Relaxed structures: YNi4Sn6

Films of YNi4Sn6 were cut with (001) or (100) faces. Each has the bulk's composition, and bare surfaces. Indices refer to the conventional cell of the ordered crystal (I-42m). The in-plane lattice was held at the bulk's, and all atoms relaxed.

YNi4Sn6 (I-42m), relaxed in LDA (CP2K):
{"group": "I-42m", "cell": {"a": 6.639, "c": 9.186}, "sites": [["Ni", "8i", 0.1679, 0.1679, 0.4298], ["Sn", "4c", 0, 0.5, 0], ["Sn", "8i", 0.1782, 0.1782, 0.711], ["Y", "2a", 0, 0, 0]]}

The (001) surface of YNi4Sn6 (I-42m), 9.3 Å film, relaxed in LDA (CP2K):
22
Lattice="6.6382 0 0 0 6.6382 0 0 0 21.555" pbc="T T F"
Sn 5.546 1.092 6.338
Sn 1.092 5.546 6.338
Ni 0.955 0.955 7.994
Ni 5.683 5.683 7.994
Sn 3.319 0 8.164
Sn 0 3.319 8.164
Y 3.319 3.319 8.252
Ni 5.404 1.234 9.131
Ni 1.234 5.404 9.131
Sn 1.093 1.093 10.449
Sn 5.545 5.545 10.449
Sn 4.413 2.226 11.106
Sn 2.226 4.413 11.106
Ni 2.085 2.085 12.424
Ni 4.553 4.553 12.424
Y 0 0 13.303
Sn 3.319 0 13.391
Sn 0 3.319 13.391
Ni 4.274 2.364 13.561
Ni 2.364 4.274 13.561
Sn 2.227 2.227 15.216
Sn 4.411 4.411 15.216

The (100) surface of YNi4Sn6 (I-42m), 10.1 Å film, relaxed in r2SCAN (our DFT code):
33
Lattice="6.7633 0 0 0 9.3307 0 0 0 22.0652" pbc="T T F"
Sn 2.453 1.999 6.468
Sn 4.31 7.332 6.468
Ni 4.473 0.491 6.736
Ni 2.29 8.84 6.736
Sn 0 0 7.424
Sn 0 4.665 7.521
Y 3.382 4.665 7.789
Sn 4.675 1.941 8.764
Sn 2.088 7.39 8.764
Ni 2.2 0.68 8.93
Ni 4.564 8.651 8.93
Sn 1.166 2.762 9.756
Sn 5.597 6.568 9.756
Ni 5.619 3.963 9.905
Ni 1.144 5.367 9.905
Y 0 0 11.033
Sn 3.382 0 11.033
Sn 3.382 4.665 11.033
Ni 1.144 3.963 12.16
Ni 5.619 5.367 12.16
Sn 5.597 2.762 12.309
Sn 1.166 6.568 12.309
Ni 4.564 0.68 13.135
Ni 2.2 8.651 13.135
Sn 2.088 1.941 13.301
Sn 4.675 7.39 13.301
Y 3.382 4.665 14.276
Sn 0 4.665 14.544
Sn 0 0 14.641
Ni 2.29 0.491 15.33
Ni 4.473 8.84 15.33
Sn 4.31 1.999 15.598
Sn 2.453 7.332 15.598

The (100) surface of YNi4Sn6 (I-42m), 10.1 Å film, relaxed in PBEsol (our DFT code):
33
Lattice="6.7049 0 0 0 9.2949 0 0 0 22.0652" pbc="T T F"
Sn 2.383 1.996 6.521
Sn 4.321 7.299 6.521
Ni 4.423 0.521 6.76
Ni 2.282 8.774 6.76
Sn 0 0 7.458
Sn 0 4.647 7.517
Y 3.352 4.647 7.828
Sn 4.641 1.949 8.799
Sn 2.064 7.346 8.799
Ni 2.193 0.665 8.928
Ni 4.512 8.63 8.928
Sn 1.164 2.733 9.766
Sn 5.541 6.562 9.766
Ni 5.586 3.97 9.915
Ni 1.119 5.325 9.915
Y 0 0 11.033
Sn 3.352 0 11.033
Sn 3.352 4.647 11.033
Ni 1.119 3.97 12.151
Ni 5.586 5.325 12.151
Sn 5.541 2.733 12.299
Sn 1.164 6.562 12.299
Ni 4.512 0.665 13.137
Ni 2.193 8.63 13.137
Sn 2.064 1.949 13.266
Sn 4.641 7.346 13.266
Y 3.352 4.647 14.237
Sn 0 4.647 14.548
Sn 0 0 14.607
Ni 2.282 0.521 15.305
Ni 4.423 8.774 15.305
Sn 4.321 1.996 15.544
Sn 2.383 7.299 15.544

The (100) surface of YNi4Sn6 (I-42m), 10.1 Å film, relaxed in LDA (CP2K):
33
Lattice="6.6382 0 0 0 9.1853 0 0 0 22.0652" pbc="T T F"
Sn 2.387 1.99 6.538
Sn 4.251 7.195 6.538
Ni 4.367 0.499 6.832
Ni 2.272 8.686 6.832
Sn 0 0 7.445
Sn 0 4.593 7.545
Y 3.319 4.593 7.868
Sn 4.622 1.938 8.826
Sn 2.017 7.247 8.826
Ni 2.191 0.654 8.94
Ni 4.447 8.532 8.94
Sn 1.164 2.693 9.76
Sn 5.475 6.492 9.76
Ni 5.555 3.923 9.954
Ni 1.083 5.262 9.954
Y 0 0 11.033
Sn 3.319 0 11.033
Sn 3.319 4.593 11.033
Ni 1.083 3.923 12.111
Ni 5.555 5.262 12.111
Sn 5.475 2.693 12.306
Sn 1.164 6.492 12.306
Ni 4.447 0.654 13.125
Ni 2.191 8.532 13.125
Sn 2.017 1.938 13.239
Sn 4.622 7.247 13.239
Y 3.319 4.593 14.197
Sn 0 4.593 14.52
Sn 0 0 14.62
Ni 2.272 0.499 15.234
Ni 4.367 8.686 15.234
Sn 4.251 1.99 15.527
Sn 2.387 7.195 15.527
